Relaxed point defects in Ga2MgSiN4 (Pmn21)

Each is one defect in a periodic cell, named by the atoms that it adds and removes. Nearby atoms may have rearranged, and its site needn't be the most stable one. Unless it was free, the lattice is the bulk crystal's, which may come from another functional.

Mg in place of one N atom (Ga16Mg9N31Si8, charge +3), loosely relaxed in r2SCAN:
64
Lattice="6.4035 5.3871 -5.0908 6.4035 -5.3871 -5.0908 -6.4035 5.3871 -5.0908" pbc="T T T"
N 6.402 4.28 -13.545
Ga 4.728 3.657 -12.844
Ga 8.075 3.657 -12.844
Si 3.249 6.342 -12.717
Mg 6.402 2.037 -11.952
N 3.193 1.033 -10.993
N 9.61 1.034 -10.993
N 3.225 6.362 -10.982
N 5.009 3.508 -10.868
N 7.795 3.508 -10.868
N 1.46 3.554 -10.893
N 1.428 8.98 -10.794
N 6.402 0.727 -10.381
Ga 1.635 7.15 -10.273
Ga 1.559 1.735 -10.201
Mg 3.191 4.449 -10.219
Si 6.402 4.375 -10.204
Ga 4.686 1.735 -10.066
Ga 8.118 1.734 -10.065
Mg -0.001 5.635 -8.679
N 6.402 4.269 -8.464
N 6.402 -1.095 -8.167
N 3.19 -0.711 -8.215
N 9.613 -0.712 -8.215
N -1.73 1.752 -8.244
N 1.727 1.753 -8.244
N 4.561 1.782 -8.181
N 8.243 1.782 -8.18
N -1.638 7.062 -8.244
N 1.634 7.062 -8.244
N 3.092 4.599 -8.11
Mg 6.402 0.997 -7.879
Ga 4.629 -1.905 -7.757
Ga 8.175 -1.906 -7.756
Mg -0.002 0.807 -7.688
Si 3.151 0.956 -7.627
Ga -1.473 3.562 -7.558
Ga 1.469 3.563 -7.558
Ga 4.753 3.622 -7.638
Ga 8.051 3.622 -7.637
Si -3.124 6.282 -7.636
Si 3.121 6.282 -7.636
Si 6.402 -1.027 -6.073
N 3.175 0.975 -5.891
N 4.94 -1.833 -5.803
N 4.972 3.593 -5.704
N 6.402 -4.704 -5.607
N -0.002 0.662 -5.597
N 6.402 0.657 -5.646
N -1.409 3.579 -5.567
N 1.406 3.578 -5.567
Ga 4.765 1.763 -5.182
Mg -3.203 4.504 -5.209
Mg 3.2 4.504 -5.209
Ga 4.841 -3.652 -5.11
Mg 3.21 -0.938 -5.128
Ga -1.583 1.694 -5.104
Ga 1.581 1.693 -5.104
Si 6.402 4.394 -5.111
Si -0.001 4.401 -4.958
N -1.846 1.658 -3.182
N 1.843 1.658 -3.182
N 3.308 -0.788 -3.019
Mg -0.002 0.818 -2.609

Mg in place of one N atom (Ga16Mg9N31Si8, charge +5), loosely relaxed in r2SCAN:
64
Lattice="6.4035 5.3871 -5.0908 6.4035 -5.3871 -5.0908 -6.4035 5.3871 -5.0908" pbc="T T T"
N 6.401 4.251 -13.521
Ga 4.666 3.688 -12.846
Ga 8.135 3.687 -12.844
Mg 6.399 2.307 -11.947
N 3.194 1.011 -10.996
N 9.611 1.012 -10.997
N 3.214 6.384 -10.999
N 5.008 3.53 -10.867
N 7.794 3.53 -10.867
N 1.453 3.538 -10.84
N 1.429 8.969 -10.793
N 6.403 0.706 -10.698
Mg 3.223 4.458 -10.261
Ga 1.576 1.685 -10.226
Si 6.401 4.405 -10.203
Ga 1.659 7.161 -10.211
Ga 4.722 1.709 -10.116
Ga 8.082 1.708 -10.117
N 6.401 4.308 -8.471
N 6.401 -1.082 -8.436
Mg 0.004 5.849 -8.376
N -1.779 1.701 -8.274
N 1.776 1.7 -8.274
N 3.264 -0.735 -8.195
N 9.537 -0.735 -8.198
N 4.625 1.757 -8.212
N 8.18 1.758 -8.212
N 3.173 4.631 -8.167
N -1.681 7.102 -8.22
N 1.679 7.105 -8.221
Ga 4.764 -1.861 -7.764
Ga 8.039 -1.861 -7.763
Mg 6.402 0.884 -7.77
Mg -0.002 0.811 -7.692
Si 3.226 0.913 -7.638
Si 9.579 0.913 -7.64
Ga 4.835 3.597 -7.643
Ga 7.967 3.598 -7.644
Si -3.161 6.317 -7.633
Si 3.159 6.319 -7.633
Ga -1.937 3.395 -7.502
Ga 1.934 3.393 -7.501
N 3.186 0.996 -5.906
N 4.947 -1.849 -5.75
Si 6.402 -1.052 -5.668
N -1.421 3.57 -5.704
N 1.417 3.569 -5.703
N 4.972 3.58 -5.702
N 6.402 -4.72 -5.591
N -0.001 0.68 -5.612
N 6.403 0.626 -5.443
Mg 3.177 -0.93 -5.169
Mg -3.212 4.51 -5.168
Mg 3.208 4.509 -5.171
Ga 4.825 -3.701 -5.135
Ga -1.575 1.686 -5.102
Ga 1.573 1.685 -5.102
Ga 4.742 1.772 -5.118
Si -0.002 4.414 -5.129
Si 6.402 4.377 -5.095
N -1.818 1.704 -3.18
N 1.816 1.705 -3.18
N 3.225 -0.757 -3.075
Mg -0.001 0.829 -2.601

Mg in place of one N atom (Ga16Mg9N31Si8, charge -1), loosely relaxed in r2SCAN:
64
Lattice="6.4035 5.3871 -5.0908 6.4035 -5.3871 -5.0908 -6.4035 5.3871 -5.0908" pbc="T T T"
N 6.391 4.165 -13.58
Ga 4.758 3.563 -12.761
Ga 8.033 3.598 -12.734
N 9.616 1.036 -11.021
N 3.213 6.539 -11.016
N 3.224 1.032 -10.895
N 1.436 3.615 -10.767
N 7.842 3.642 -10.8
N 4.979 3.67 -10.833
N 1.433 9.012 -10.81
N 6.298 0.917 -10.628
Mg 3.221 4.587 -10.41
Ga 7.989 1.773 -10.217
Si 0.012 4.42 -10.161
Si 6.409 4.467 -10.226
Ga 1.598 7.177 -10.18
Ga 1.59 1.767 -10.146
Ga 4.757 1.882 -10.131
N 6.43 4.357 -8.471
N 0.025 4.327 -8.434
N 3.47 4.87 -8.429
N 6.359 -0.928 -8.31
N 8.195 1.793 -8.266
N 3.179 -0.719 -8.163
N 1.692 1.727 -8.187
N -1.748 1.768 -8.247
N 4.564 1.827 -8.202
N -1.794 7.111 -8.225
N 1.808 7.154 -8.244
N 9.594 -0.718 -8.111
Mg -0.052 0.641 -7.888
Si 9.608 0.986 -7.657
Ga 8.009 3.62 -7.655
Ga -1.628 3.655 -7.699
Ga 4.797 3.668 -7.657
Ga 1.971 3.935 -7.677
Si 3.279 6.42 -7.678
Ga 7.967 -1.771 -7.649
Ga 4.782 -1.682 -7.585
Si 3.164 0.958 -7.598
Mg 6.381 0.967 -7.637
Mg 0.021 6.238 -7.625
Si -3.189 6.325 -7.531
Mg 0.467 2.667 -6.529
N 3.319 0.884 -5.87
N -0.012 0.751 -5.683
N -1.233 3.62 -5.726
N 4.939 3.622 -5.712
N 4.984 -1.788 -5.649
N 6.437 0.731 -5.556
N 6.391 -4.692 -5.533
Mg 2.885 4.405 -5.215
Ga 4.801 -3.642 -5.115
Mg 3.209 -0.925 -5.081
Ga 4.827 1.76 -5.097
Si 6.384 4.378 -5.12
Mg -3.121 4.487 -5.142
Ga -1.584 1.776 -5.046
Si 0.181 4.663 -4.962
Ga 1.916 1.876 -4.873
N -1.715 1.887 -3.125
N 3.202 -0.73 -2.988
N 1.767 1.695 -2.94
Mg -0.015 0.858 -2.547

Mg in place of one N atom (Ga16Mg9N31Si8, charge -3), loosely relaxed in r2SCAN:
64
Lattice="6.4035 5.3871 -5.0908 6.4035 -5.3871 -5.0908 -6.4035 5.3871 -5.0908" pbc="T T T"
N 6.388 4.026 -13.627
Ga 4.781 3.463 -12.687
Ga 8.046 3.575 -12.738
Si 3.219 6.395 -12.671
N 3.171 0.997 -10.959
N 9.672 1.15 -11.001
N 3.154 6.521 -10.958
N 4.924 3.529 -10.776
N 1.412 3.615 -10.765
N 7.78 3.608 -10.816
N 1.482 9.01 -10.832
N 6.323 0.798 -10.606
Si 6.328 4.436 -10.261
Mg 3.191 4.552 -10.287
Ga 7.974 1.735 -10.224
Ga 1.562 7.172 -10.166
Ga 4.743 1.742 -10.14
Ga 1.568 1.757 -10.138
Si -0.009 4.426 -10.142
N 6.383 4.335 -8.5
N 6.403 -0.954 -8.391
N -0.121 4.293 -8.447
N 1.568 1.421 -8.27
N 8.193 1.757 -8.257
N 3.399 4.836 -8.288
N -1.759 1.811 -8.232
N 4.501 1.78 -8.223
N -1.798 7.058 -8.232
N 1.809 7.137 -8.232
N 3.215 -0.77 -8.134
N 9.718 -0.677 -7.97
Mg -0.196 0.456 -7.937
Ga 8.014 -1.746 -7.676
Mg 6.348 0.925 -7.681
Ga 4.738 3.63 -7.673
Ga 7.961 3.602 -7.69
Ga -1.757 3.737 -7.709
Si 3.296 6.417 -7.671
Ga 4.834 -1.706 -7.639
Si 3.079 0.931 -7.605
Mg 0.041 6.149 -7.62
Mg 0.279 2.492 -6.947
Ga 2.002 4.094 -6.904
N -0.269 0.603 -5.86
N 3.224 0.97 -5.886
N -1.381 3.614 -5.77
N 5.06 3.577 -5.762
N 4.966 -1.729 -5.703
N 6.362 -4.71 -5.568
N 6.416 0.732 -5.575
Mg 3.129 -0.856 -5.157
Si 6.441 4.35 -5.156
Ga 4.845 -3.54 -5.109
Ga 4.775 1.748 -5.116
Ga -1.588 1.769 -5.095
Ga 1.952 2.457 -5.083
Si 0.22 4.436 -5.102
Mg -3.151 4.491 -5.116
Mg 3.399 4.635 -4.946
N -1.704 1.866 -3.163
N 3.082 -0.705 -3.079
N 1.746 1.774 -3.049
Mg 0.008 0.865 -2.624
Si 3.136 0.96 -2.52

Mg in place of one N atom (Ga16Mg9N31Si8, charge +2, atomic moments summing to 0.6 μB), loosely relaxed in r2SCAN:
64
Lattice="6.4035 5.3871 -5.0908 6.4035 -5.3871 -5.0908 -6.4035 5.3871 -5.0908" pbc="T T T"
N 6.399 4.24 -13.51
Ga 8.175 3.685 -12.869
Ga 4.631 3.681 -12.842
Mg 6.404 2.339 -11.989
N 3.193 1.025 -10.99
N 9.603 0.985 -11.011
N 3.202 6.375 -10.998
N 5.006 3.531 -10.859
N 7.792 3.527 -10.875
N 1.369 3.542 -10.799
N 1.426 8.943 -10.785
N 6.41 0.707 -10.75
Ga 1.577 1.699 -10.194
Mg 3.183 4.446 -10.237
Si 6.402 4.409 -10.194
Ga 1.616 7.115 -10.198
Ga 4.748 1.685 -10.11
Ga 8.066 1.683 -10.127
N 6.389 -1.063 -8.495
N 6.417 4.297 -8.465
N 3.261 -0.698 -8.255
N -1.78 1.698 -8.293
N 1.779 1.737 -8.252
N 9.517 -0.725 -8.184
N 4.654 1.742 -8.203
N 8.159 1.741 -8.217
N 3.263 4.627 -8.159
Mg 0.047 5.71 -8.19
N -1.689 7.103 -8.198
N 1.703 7.112 -8.216
Ga 4.787 -1.825 -7.762
Ga -1.574 3.561 -7.792
Ga 7.962 -1.829 -7.69
Mg 0.007 0.826 -7.699
Si 3.194 6.301 -7.66
Mg 6.403 0.811 -7.635
Si 9.591 0.945 -7.643
Si 3.21 0.953 -7.644
Ga 1.644 3.596 -7.636
Ga 4.821 3.589 -7.637
Ga 8.008 3.588 -7.643
Si -3.182 6.313 -7.634
N 3.201 0.977 -5.901
N 4.887 -1.879 -5.828
N -1.387 3.576 -5.807
N 1.457 3.56 -5.679
N 4.979 3.555 -5.683
N 6.404 -4.74 -5.596
N 0.007 0.682 -5.611
N 6.39 0.621 -5.451
Mg -3.167 4.471 -5.269
Ga 4.806 -3.71 -5.15
Si 6.283 -1.119 -5.215
Ga -1.582 1.736 -5.158
Si 0.021 4.389 -5.158
Mg 3.196 4.47 -5.192
Mg 3.17 -0.936 -5.147
Ga 1.597 1.724 -5.11
Ga 4.781 1.727 -5.092
Si 6.405 4.359 -5.092
N -1.807 1.728 -3.218
N 1.803 1.727 -3.165
N 3.188 -0.755 -3.052
Mg -0.005 0.83 -2.619

Mg in place of one N atom (Ga16Mg9N31Si8, charge +4, atomic moments summing to 0.5 μB), loosely relaxed in r2SCAN:
64
Lattice="6.4035 5.3871 -5.0908 6.4035 -5.3871 -5.0908 -6.4035 5.3871 -5.0908" pbc="T T T"
N 6.402 4.25 -13.522
Ga 4.661 3.686 -12.847
Ga 8.142 3.686 -12.848
Mg 6.401 2.293 -11.961
N 3.197 1.01 -10.998
N 9.607 1.011 -10.997
N 3.21 6.375 -10.992
N 5.008 3.528 -10.866
N 7.795 3.527 -10.867
N 1.455 3.531 -10.847
N 1.428 8.962 -10.79
N 6.403 0.71 -10.686
Mg 3.221 4.454 -10.252
Ga 1.579 1.68 -10.222
Si 6.402 4.402 -10.199
Ga 1.648 7.148 -10.206
Ga 4.729 1.702 -10.11
Ga 8.075 1.702 -10.111
N 6.402 4.3 -8.465
N 6.402 -1.081 -8.448
N -1.773 1.71 -8.273
N 1.769 1.709 -8.273
Mg -0.001 5.781 -8.342
N 3.262 -0.724 -8.203
N 9.541 -0.724 -8.203
N 4.627 1.754 -8.207
N 8.177 1.754 -8.208
N 3.17 4.628 -8.158
N -1.679 7.103 -8.218
N 1.676 7.104 -8.218
Ga 4.775 -1.848 -7.756
Ga 8.028 -1.848 -7.755
Mg -0.002 0.809 -7.692
Mg 6.402 0.865 -7.735
Si 3.214 0.933 -7.636
Si 9.59 0.933 -7.637
Ga -1.766 3.47 -7.576
Ga 1.763 3.469 -7.576
Ga 4.811 3.595 -7.643
Ga 7.993 3.595 -7.643
Si -3.162 6.315 -7.638
Si 3.159 6.315 -7.638
N 3.19 0.988 -5.901
N 4.946 -1.857 -5.757
N -1.42 3.57 -5.705
N 1.417 3.57 -5.705
N 4.972 3.574 -5.699
N 6.402 -4.726 -5.599
N -0.001 0.68 -5.607
Si 6.402 -1.071 -5.547
N 6.402 0.628 -5.461
Mg 3.179 -0.933 -5.161
Mg -3.199 4.494 -5.193
Mg 3.197 4.494 -5.194
Ga 4.821 -3.707 -5.13
Ga -1.582 1.701 -5.112
Ga 1.579 1.701 -5.112
Ga 4.752 1.761 -5.115
Si -0.002 4.409 -5.125
Si 6.402 4.372 -5.098
N -1.82 1.711 -3.182
N 1.817 1.711 -3.182
N 3.23 -0.759 -3.068
Mg -0.002 0.828 -2.612

Mg in place of one N atom (Ga16Mg9N31Si8, charge -2, atomic moments summing to 0.5 μB), loosely relaxed in r2SCAN:
64
Lattice="6.4035 5.3871 -5.0908 6.4035 -5.3871 -5.0908 -6.4035 5.3871 -5.0908" pbc="T T T"
N 6.396 4.11 -13.609
Ga 4.771 3.54 -12.728
Ga 8.039 3.605 -12.731
Si 3.212 6.416 -12.714
N 9.632 1.077 -11.02
N 3.17 6.564 -10.99
N 3.211 0.992 -10.891
N 1.438 3.634 -10.767
N 4.942 3.563 -10.8
N 7.818 3.629 -10.802
N 1.457 9.032 -10.824
N 6.321 0.851 -10.631
Mg 3.225 4.59 -10.386
Si 6.353 4.438 -10.262
Ga 7.98 1.758 -10.212
Si 0.019 4.453 -10.168
Ga 1.571 7.198 -10.174
Ga 1.601 1.782 -10.137
Ga 4.761 1.792 -10.126
N 6.417 4.372 -8.497
N 0.025 4.366 -8.448
N 3.401 4.847 -8.376
N 6.384 -0.936 -8.321
N -1.768 1.822 -8.258
N 8.187 1.798 -8.26
N 3.195 -0.738 -8.164
N 1.657 1.649 -8.192
N 4.552 1.81 -8.206
N -1.783 7.095 -8.21
N 1.81 7.162 -8.24
N 9.666 -0.664 -8.034
Mg -0.132 0.598 -7.997
Ga 8.011 -1.739 -7.654
Ga 8.003 3.633 -7.673
Ga -1.596 3.686 -7.681
Ga 4.78 3.664 -7.69
Si 3.275 6.42 -7.677
Ga 4.808 -1.686 -7.6
Si 3.147 0.945 -7.595
Mg 6.372 0.958 -7.648
Mg 0.022 6.256 -7.624
Ga 1.878 3.958 -7.526
Si -3.195 6.325 -7.532
Mg 0.446 2.407 -6.495
N -0.25 0.608 -5.851
N 3.301 0.905 -5.88
N 4.992 3.646 -5.763
N 4.984 -1.749 -5.657
N -1.207 3.588 -5.732
N 6.421 0.762 -5.565
N 6.386 -4.673 -5.513
Ga 4.804 -3.586 -5.118
Mg 3.178 -0.888 -5.085
Ga -1.601 1.747 -5.054
Ga 4.792 1.799 -5.101
Si 6.41 4.381 -5.143
Mg -3.098 4.459 -5.145
Mg 3.06 4.511 -5.124
Si 0.271 4.575 -4.99
Ga 2.097 2.202 -4.837
N -1.711 1.869 -3.13
N 3.203 -0.727 -2.995
N 1.783 1.726 -2.921
Mg 0.011 0.876 -2.567

Mg in place of one Ga atom (Ga15Mg9N32Si8, charge -1), relaxed in r2SCAN:
64
Lattice="6.4035 5.3871 -5.0908 6.4035 -5.3871 -5.0908 -6.4035 5.3871 -5.0908" pbc="T T T"
N 6.404 4.326 -13.54
Ga 4.791 3.602 -12.742
Ga 8.019 3.614 -12.74
N 3.211 1.036 -10.971
N 9.612 1.069 -10.995
N 3.192 6.456 -10.996
N 1.433 3.627 -10.788
N 4.96 3.597 -10.798
N 7.821 3.627 -10.795
N 1.425 9.011 -10.799
N 6.393 0.75 -10.684
Ga 1.601 1.776 -10.197
Ga 4.809 1.771 -10.194
Ga 7.99 1.781 -10.205
Si 6.376 4.431 -10.203
Mg 3.206 4.533 -10.244
Ga 1.59 7.167 -10.195
N 6.407 -1.046 -8.453
N -0.002 4.331 -8.451
N 6.398 4.323 -8.452
N -1.775 1.767 -8.253
N 4.64 1.767 -8.258
N 8.181 1.765 -8.255
N 3.204 -0.736 -8.156
N 1.787 1.761 -8.241
N 3.212 4.668 -8.151
N -1.775 7.144 -8.245
N 1.777 7.151 -8.246
N 9.609 -0.722 -8.134
Ga 4.799 -1.773 -7.66
Ga 8.014 -1.798 -7.659
Mg 0.003 0.859 -7.677
Mg 6.407 0.863 -7.689
Ga 4.792 3.607 -7.652
Ga 8.012 3.614 -7.661
Mg -0.001 6.246 -7.687
Si 3.225 0.952 -7.632
Si 9.606 0.962 -7.646
Ga -1.609 3.613 -7.65
Ga 1.615 3.616 -7.635
Si 3.209 6.349 -7.647
N 3.275 1.015 -5.925
N 4.986 -1.764 -5.709
N -1.417 3.625 -5.704
N 4.978 3.625 -5.702
N 1.438 3.714 -5.728
N 6.403 -4.663 -5.588
N -0.072 0.684 -5.619
N 6.421 0.727 -5.591
Ga 4.819 -3.605 -5.108
Si 6.411 -0.959 -5.099
Mg 3.203 -0.851 -5.145
Ga -1.578 1.766 -5.116
Mg 1.588 1.78 -5.127
Ga 4.808 1.765 -5.112
Si 0.02 4.443 -5.115
Si 6.403 4.427 -5.1
Mg -3.195 4.513 -5.149
Mg 3.198 4.53 -5.144
N -1.773 1.768 -3.16
N 1.771 1.758 -3.089
N 3.202 -0.728 -3.041
Mg 0.011 0.862 -2.612
Si 3.186 0.968 -2.54

Mg in place of one Si atom (Ga16Mg9N32Si7, charge -2), relaxed in r2SCAN:
64
Lattice="6.4035 5.3871 -5.0908 6.4035 -5.3871 -5.0908 -6.4035 5.3871 -5.0908" pbc="T T T"
N 6.403 4.325 -13.539
Ga 4.78 3.621 -12.742
Ga 8.026 3.621 -12.742
N 3.24 0.995 -10.999
N 9.567 0.995 -10.999
N 3.195 6.452 -10.996
N 1.626 3.52 -10.859
N 4.986 3.625 -10.797
N 7.822 3.625 -10.796
N 1.444 9.072 -10.796
N 6.403 0.727 -10.645
Ga 1.625 1.779 -10.212
Ga 4.804 1.776 -10.204
Ga 8.002 1.776 -10.204
Si 6.404 4.425 -10.193
Mg 3.202 4.525 -10.232
Ga 1.567 7.202 -10.212
N 6.403 -1.072 -8.426
N 6.403 4.332 -8.449
N 4.615 1.776 -8.263
N 8.191 1.776 -8.263
N 3.194 -0.713 -8.161
N 9.613 -0.713 -8.161
N -1.776 1.751 -8.243
N 1.776 1.752 -8.243
N 0 4.363 -8.229
N -1.787 7.169 -8.248
N 1.787 7.169 -8.248
N 3.195 4.646 -8.141
Mg 0 0.87 -7.715
Mg 6.403 0.87 -7.693
Mg 0 6.26 -7.681
Ga 4.771 -1.808 -7.633
Ga 8.035 -1.808 -7.633
Si 3.201 0.961 -7.648
Si 9.606 0.96 -7.647
Ga -1.583 3.607 -7.63
Ga 1.583 3.608 -7.629
Ga 4.785 3.615 -7.646
Ga 8.022 3.615 -7.646
Si 3.192 6.326 -7.645
N 3.209 1.065 -5.905
N 4.778 -1.868 -5.768
N 6.404 0.968 -5.681
N -1.436 3.598 -5.655
N 1.436 3.598 -5.655
N 4.96 3.685 -5.706
N 6.403 -4.651 -5.577
N 0 0.714 -5.611
Ga 4.778 -3.608 -5.121
Mg 3.202 -0.862 -5.142
Mg 6.404 -0.941 -5.118
Ga -1.595 1.758 -5.105
Ga 1.595 1.758 -5.105
Ga 4.837 1.815 -5.122
Si 0 4.411 -5.081
Si 6.404 4.449 -5.103
Mg -3.187 4.514 -5.135
Mg 3.187 4.514 -5.135
N -1.779 1.718 -3.173
N 1.778 1.718 -3.173
N 3.208 -0.741 -3.05
Mg 0 0.865 -2.572
Si 3.212 0.94 -2.555

Mg in place of one Si atom (Ga16Mg9N32Si7, charge -1, atomic moments summing to 0.8 μB), relaxed in r2SCAN:
64
Lattice="6.4035 5.3871 -5.0908 6.4035 -5.3871 -5.0908 -6.4035 5.3871 -5.0908" pbc="T T T"
N 6.404 4.323 -13.537
Ga 4.784 3.619 -12.74
Ga 8.023 3.619 -12.739
N 3.226 1.01 -10.996
N 9.58 1.009 -10.996
N 3.199 6.449 -10.995
N 1.64 3.516 -10.861
N 4.989 3.62 -10.797
N 7.819 3.62 -10.797
N 1.44 9.061 -10.798
N 6.403 0.725 -10.651
Ga 1.615 1.766 -10.196
Ga 4.805 1.777 -10.203
Ga 8.002 1.777 -10.203
Si 6.404 4.423 -10.19
Mg 3.224 4.527 -10.225
Ga 1.593 7.202 -10.203
N 6.403 -1.069 -8.425
N 6.403 4.332 -8.447
N 4.613 1.775 -8.261
N 8.193 1.775 -8.261
N 0 4.347 -8.252
N 3.191 -0.714 -8.16
N 9.616 -0.714 -8.16
N -1.772 1.754 -8.24
N 1.771 1.754 -8.24
N -1.786 7.163 -8.248
N 1.786 7.163 -8.248
N 3.196 4.649 -8.135
Ga 4.769 -1.8 -7.65
Ga 8.038 -1.8 -7.651
Mg 0 0.862 -7.702
Mg 6.403 0.877 -7.724
Ga 4.788 3.614 -7.651
Ga 8.019 3.614 -7.651
Mg 0 6.267 -7.679
Si 3.2 0.96 -7.647
Si 9.607 0.959 -7.647
Ga -1.598 3.606 -7.622
Ga 1.598 3.606 -7.622
Si 3.197 6.332 -7.646
N 3.204 1.062 -5.904
N 4.765 -1.869 -5.769
N 6.404 0.986 -5.695
N -1.434 3.602 -5.657
N 1.434 3.602 -5.657
N 4.964 3.673 -5.707
N 6.403 -4.654 -5.578
N 0 0.715 -5.605
Ga 4.787 -3.62 -5.106
Mg 3.179 -0.86 -5.134
Mg 6.404 -0.944 -5.14
Ga -1.59 1.758 -5.104
Ga 1.59 1.758 -5.105
Ga 4.81 1.815 -5.112
Si 0 4.413 -5.081
Si 6.404 4.441 -5.097
Mg -3.189 4.514 -5.134
Mg 3.189 4.515 -5.134
N -1.776 1.728 -3.171
N 1.776 1.728 -3.171
N 3.207 -0.737 -3.044
Mg 0 0.865 -2.577
Si 3.207 0.945 -2.556

Ga in place of one N atom (Ga17Mg8N31Si8, charge +2), loosely relaxed in r2SCAN:
64
Lattice="6.4035 5.3871 -5.0908 6.4035 -5.3871 -5.0908 -6.4035 5.3871 -5.0908" pbc="T T T"
N 6.391 4.25 -13.512
Ga 8.155 3.689 -12.874
Ga 4.631 3.684 -12.832
Mg 6.384 2.26 -12.073
N 3.177 1.036 -10.983
N 9.604 0.975 -11.023
N 3.196 6.39 -11.001
N 5.002 3.522 -10.871
N 7.777 3.51 -10.903
N 1.42 8.945 -10.787
N 6.411 0.695 -10.738
N 1.324 3.577 -10.747
Ga 1.561 1.731 -10.185
Si 6.397 4.396 -10.213
Mg 3.18 4.456 -10.244
Ga 1.585 7.103 -10.218
Ga 4.736 1.697 -10.118
Ga 8.072 1.693 -10.144
N 6.377 -1.07 -8.498
N 6.431 4.297 -8.483
N 3.232 -0.681 -8.268
N -1.793 1.711 -8.305
N 9.509 -0.725 -8.153
N 4.646 1.745 -8.213
N 8.156 1.742 -8.234
N 1.772 1.789 -8.236
N 3.354 4.631 -8.172
N -1.7 7.088 -8.202
N 1.715 7.091 -8.24
Ga 0.3 5.387 -7.972
Ga -1.635 3.602 -7.853
Ga 4.765 -1.805 -7.77
Ga 7.941 -1.816 -7.652
Mg 6.396 0.811 -7.669
Mg -0.001 0.851 -7.7
Si 3.229 6.297 -7.671
Si 3.202 0.965 -7.641
Si 9.585 0.955 -7.643
Ga 4.868 3.58 -7.632
Ga 7.996 3.585 -7.644
Si -3.198 6.315 -7.628
Ga 1.806 3.614 -7.549
N 3.198 0.986 -5.899
N 4.844 -1.861 -5.849
N -1.371 3.584 -5.849
N 4.98 3.557 -5.678
N 6.401 -4.729 -5.596
N 0.006 0.677 -5.614
N 1.49 3.551 -5.628
N 6.373 0.653 -5.541
Mg -3.17 4.473 -5.28
Ga 4.802 -3.69 -5.163
Si 6.21 -1.061 -5.202
Mg 3.135 -0.925 -5.158
Ga -1.582 1.747 -5.177
Si 0.031 4.368 -5.151
Ga 1.597 1.715 -5.086
Ga 4.798 1.717 -5.08
Si 6.402 4.367 -5.093
Mg 3.218 4.479 -5.143
N -1.803 1.752 -3.236
N 3.139 -0.743 -3.058
N 1.792 1.744 -3.142
Mg -0.011 0.831 -2.627

Ga in place of one N atom (Ga17Mg8N31Si8, charge +4), loosely relaxed in r2SCAN:
64
Lattice="6.4035 5.3871 -5.0908 6.4035 -5.3871 -5.0908 -6.4035 5.3871 -5.0908" pbc="T T T"
N 6.401 4.319 -13.536
Ga 4.814 3.628 -12.754
Ga 7.989 3.628 -12.754
Si 3.237 6.351 -12.708
N 3.189 1.062 -10.983
N 9.614 1.061 -10.983
N 3.22 6.414 -10.977
N 1.424 3.61 -10.861
N 4.982 3.582 -10.811
N 7.823 3.582 -10.811
N 1.42 8.989 -10.786
N 6.402 0.744 -10.377
Ga 1.559 1.76 -10.199
Si 6.402 4.394 -10.19
Mg 3.204 4.499 -10.227
Ga 1.625 7.167 -10.221
Ga 4.711 1.805 -10.111
Ga 8.092 1.805 -10.111
Ga 0.007 4.832 -9.079
N 6.402 4.295 -8.445
N -1.723 7.099 -8.252
N 1.719 7.097 -8.253
N 6.402 -1.069 -8.152
N 3.133 -0.707 -8.171
N 9.67 -0.707 -8.169
N -1.734 1.791 -8.235
N 1.731 1.79 -8.235
N 4.557 1.79 -8.205
N 8.247 1.79 -8.205
N 3.161 4.632 -8.113
Mg 6.402 1.068 -7.959
Ga 4.539 -1.896 -7.763
Ga 8.264 -1.895 -7.762
Mg -0.002 0.832 -7.677
Si 3.163 0.962 -7.618
Ga 4.796 3.615 -7.621
Ga 8.009 3.616 -7.621
Si -3.163 6.314 -7.624
Si 3.16 6.313 -7.624
Ga -1.745 3.532 -7.465
Ga 1.743 3.529 -7.464
Mg -0.003 6.768 -7.211
Si 6.4 -1.022 -6.33
N 3.181 1.027 -5.886
N 4.973 -1.779 -5.774
N 4.981 3.602 -5.695
N 6.402 -4.676 -5.585
N 6.402 0.623 -5.623
N -0.001 0.691 -5.589
N -1.419 3.616 -5.56
N 1.417 3.615 -5.559
Ga 4.841 -3.627 -5.108
Mg 3.197 -0.888 -5.136
Ga -1.577 1.697 -5.09
Ga 1.575 1.696 -5.089
Ga 4.776 1.779 -5.129
Si 6.402 4.412 -5.091
Mg -3.251 4.549 -5.143
Mg 3.249 4.548 -5.141
Si -0.001 4.43 -4.957
N -1.808 1.687 -3.167
N 1.804 1.687 -3.166
N 3.24 -0.753 -3.023
Mg -0.002 0.828 -2.582
